Relaxed structures: Fm-3m Ag(110) on P63/mcm Mn5Ge3(10-10)

3 cells of Ag(110) on 1 of Mn5Ge3(10-10), with [1-1-2] along [0001]; the film is strained by +1.3% and −0.4% in the plane and −0.1% along its normal. The learned potential PET-MAD placed the film on the substrate, for up to three pairs of terminations. DFT then relaxed up to 6 Å on each side of the interface, with the rest of the substrate held and the rest of the film rigid, and the same atoms of each slab alone.

The interface (Ag24Ge12Mn20), relaxed in r2SCAN+rVV10:
56
Lattice="4.9807 0 0 0 7.1657 0 0 0 35.84" pbc="T T F"
Ge 1.245 2.168 6.558
Ge 3.736 4.997 6.558
Mn 0 0 6.94
Mn 2.49 0 6.94
Mn 3.736 2.718 7.511
Mn 1.245 4.447 7.511
Ge 3.736 0.754 9.009
Mn 1.245 1.853 9.009
Mn 3.736 5.312 9.009
Ge 1.245 6.412 9.009
Mn 3.736 2.718 10.506
Mn 1.245 4.447 10.506
Mn 0 0 11.077
Mn 2.49 0 11.077
Ge 1.245 2.168 11.459
Ge 3.736 4.997 11.459
Ge 3.73 1.418 12.787
Ge 1.251 5.748 12.787
Mn 0 3.583 13.146
Mn 2.49 3.583 13.181
Mn 1.236 0.864 13.702
Mn 3.744 6.301 13.702
Ge 1.193 2.8 15.219
Ge 3.788 4.365 15.219
Mn 3.714 1.656 15.278
Mn 1.267 5.509 15.278
Mn 1.215 0.858 16.81
Mn 3.766 6.307 16.81
Mn 2.49 3.583 17.13
Mn 0 3.582 17.383
Ge 3.638 1.497 17.835
Ge 1.342 5.668 17.835
Ag 1.597 2.35 19.366
Ag 3.387 4.819 19.365
Ag 0.002 0.002 19.471
Ag 2.492 0.001 20.842
Ag 4.118 2.412 20.757
Ag 0.865 4.756 20.757
Ag 1.636 2.396 22.224
Ag 3.345 4.769 22.224
Ag 0.001 -0.001 22.264
Ag 4.139 2.386 23.666
Ag 0.842 4.776 23.667
Ag 2.491 7.164 23.687
Ag 1.661 2.387 25.112
Ag 3.321 4.776 25.112
Ag 0 7.164 25.112
Ag 2.492 0.002 26.53
Ag 4.152 2.391 26.53
Ag 0.832 4.779 26.53
Ag 0 0 28.029
Ag 1.66 2.389 28.029
Ag 3.321 4.777 28.029
Ag 2.489 0.001 29.341
Ag 4.149 2.389 29.341
Ag 0.829 4.778 29.341

The strained slab of Fm-3m Ag(110) alone (Ag24), relaxed in r2SCAN+rVV10:
24
Lattice="4.9807 0 0 0 7.1657 0 0 0 23.04" pbc="T T F"
Ag 0.003 0.005 6.571
Ag 1.665 2.392 6.567
Ag 3.321 4.783 6.568
Ag 2.494 0.003 7.882
Ag 4.155 2.392 7.881
Ag 0.833 4.779 7.881
Ag 1.663 2.388 9.384
Ag 3.325 4.776 9.385
Ag 0.003 7.165 9.385
Ag 4.152 2.384 10.797
Ag 0.833 4.774 10.796
Ag 2.493 7.162 10.797
Ag 1.662 2.384 12.244
Ag 3.322 4.772 12.244
Ag 0.002 7.161 12.244
Ag 4.154 2.387 13.662
Ag 0.833 4.776 13.662
Ag 2.494 7.165 13.662
Ag 1.662 2.385 15.16
Ag 3.322 4.774 15.16
Ag 0.002 7.162 15.16
Ag 4.151 2.386 16.473
Ag 0.831 4.774 16.473
Ag 2.491 7.163 16.473
